Relaxed structures from a DFT study of the aqueous cleavage of the Si-Si bond of SiH(OH)2-SiH3 (a cluster model of silicon) by HF; 3 further explicit waters

They can include metastable forms and fragments. Learned potentials proposed many of the starting structures.

The reactants' complex (1 F, 13 H, 5 O and 2 Si atoms, singlet), relaxed in B3LYP-D4 in a continuum of water:
21
pbc="F F F"
O -0.032 1.25 -0.349
Si -1.14 0.504 -1.334
O -0.582 -0.95 -1.877
Si -3.098 0.3 -0.047
F 0.327 -2.689 -0.039
O 1.85 -1.268 1.11
O 2.596 0.618 -0.774
O 0.168 0.474 2.302
H 0.927 1.14 -0.571
H -1.347 1.294 -2.573
H -0.311 -1.633 -1.22
H -3.495 1.609 0.537
H -2.886 -0.667 1.063
H -4.217 -0.195 -0.894
H 0.564 1.16 2.859
H 2.234 -0.663 0.43
H 1.286 -0.667 1.671
H 2.823 0.305 -1.665
H 3.294 1.25 -0.539
H 1.015 -2.07 0.482
H 0.024 0.9 1.425

The products' complex (1 F, 13 H, 5 O and 2 Si atoms, singlet), relaxed in B3LYP-D4 in a continuum of water:
21
pbc="F F F"
O 0.838 -0.099 -1.687
Si 1.882 -0.835 -0.691
O 1.939 -0.275 0.829
Si 0.223 3.078 -0.343
F 1.44 -2.407 -0.608
O -1.321 -2.404 0.604
O -1.768 -0.369 -1.223
O -0.315 -0.407 2.247
H -0.15 -0.154 -1.527
H 3.225 -0.782 -1.272
H 1.111 -0.28 1.393
H -0.048 4.445 0.173
H -0.462 2.09 0.523
H 1.685 2.835 -0.33
H -0.835 0.392 2.069
H -0.294 2.974 -1.728
H -1.953 -3.093 0.864
H -0.543 -2.877 0.26
H -1.751 -1.101 -0.564
H -2.127 0.393 -0.742
H -0.775 -1.124 1.753

An intermediate (1 F, 13 H, 5 O and 2 Si atoms, singlet), relaxed in B3LYP-D4 in a continuum of water:
21
pbc="F F F"
O -0.156 -2.052 -0.557
Si -1.492 -0.908 -0.853
O -0.486 0.086 -1.842
Si -1.647 -0.356 1.433
F -2.823 0.255 -1.11
O 0.958 2.837 0.815
O 2.097 -1.201 0.531
O 1.688 0.928 -0.786
H 0.071 -2.593 -1.329
H -2.302 -1.93 -1.574
H -0.97 0.836 -2.223
H -0.686 -1.048 2.34
H -3.012 -0.628 1.972
H -1.42 1.11 1.62
H 0.824 0.623 -1.258
H 0.207 2.537 1.354
H 1.641 3.091 1.457
H 1.267 -1.626 0.153
H 2.84 -1.74 0.218
H 1.973 0.106 -0.221
H 1.428 1.672 -0.142

An intermediate (1 F, 13 H, 5 O and 2 Si atoms, singlet), relaxed in B3LYP-D4 in a continuum of water:
21
pbc="F F F"
O 0.14 -0.968 -0.334
Si 0.119 0.796 -1.246
O 0.041 1.492 0.293
Si -1.869 0.12 -2.304
F 0.17 2.309 -2.059
O -1.816 -1.397 1.436
O 1.905 0.883 2.24
O 2.423 -1.436 0.923
H -0.584 -1.132 0.335
H 1.455 0.384 -1.73
H -0.058 2.457 0.268
H -1.542 -0.622 -3.555
H -2.709 1.287 -2.691
H -2.702 -0.781 -1.461
H 2.606 1.55 2.186
H -1.905 -0.639 2.035
H -2.658 -1.425 0.953
H 2.383 -2.196 1.523
H 1.237 1.158 1.567
H 2.356 -0.635 1.503
H 1.007 -1.205 0.118

An intermediate (1 F, 13 H, 5 O and 2 Si atoms, singlet), relaxed in B3LYP-D4 in a continuum of water:
21
pbc="F F F"
O 0.166 -0.949 -0.384
Si 0.127 0.824 -1.293
O 0.055 1.507 0.252
Si -1.868 0.107 -2.312
F 0.163 2.34 -2.096
O -1.75 -1.375 1.432
O 1.707 0.766 2.331
O 2.462 -1.389 0.862
H -0.542 -1.112 0.303
H 1.459 0.417 -1.791
H -0.021 2.474 0.237
H -1.558 -0.815 -3.442
H -2.657 1.241 -2.866
H -2.744 -0.637 -1.365
H 2.37 1.465 2.444
H -1.708 -0.705 2.133
H -2.601 -1.216 0.993
H 2.467 -2.2 1.393
H 1.115 1.087 1.608
H 2.317 -0.649 1.506
H 1.041 -1.182 0.053

An intermediate (1 F, 13 H, 5 O and 2 Si atoms, singlet), relaxed in B3LYP-D4 in a continuum of water:
21
pbc="F F F"
O 0.808 -1.282 1.752
Si 2.057 -1.072 0.734
O 1.659 -0.357 -0.671
Si 0.577 2.622 -0.51
F 3.155 -0.133 1.48
O -0.404 -1.347 -2.103
O -2.306 -1.035 -0.57
O -1.369 0.331 1.412
H -2.615 -1.896 -0.236
H 2.708 -2.365 0.504
H 1.341 0.659 -0.655
H 1.394 3.78 0.039
H -0.098 3.346 -1.663
H -0.588 2.734 0.483
H -1.98 0.496 2.149
H 0.409 -1.03 -1.623
H -0.248 -2.283 -2.307
H 0.022 -0.683 1.702
H -1.466 -1.206 -1.244
H -1.977 -0.494 0.232
H -1.08 1.215 1.095
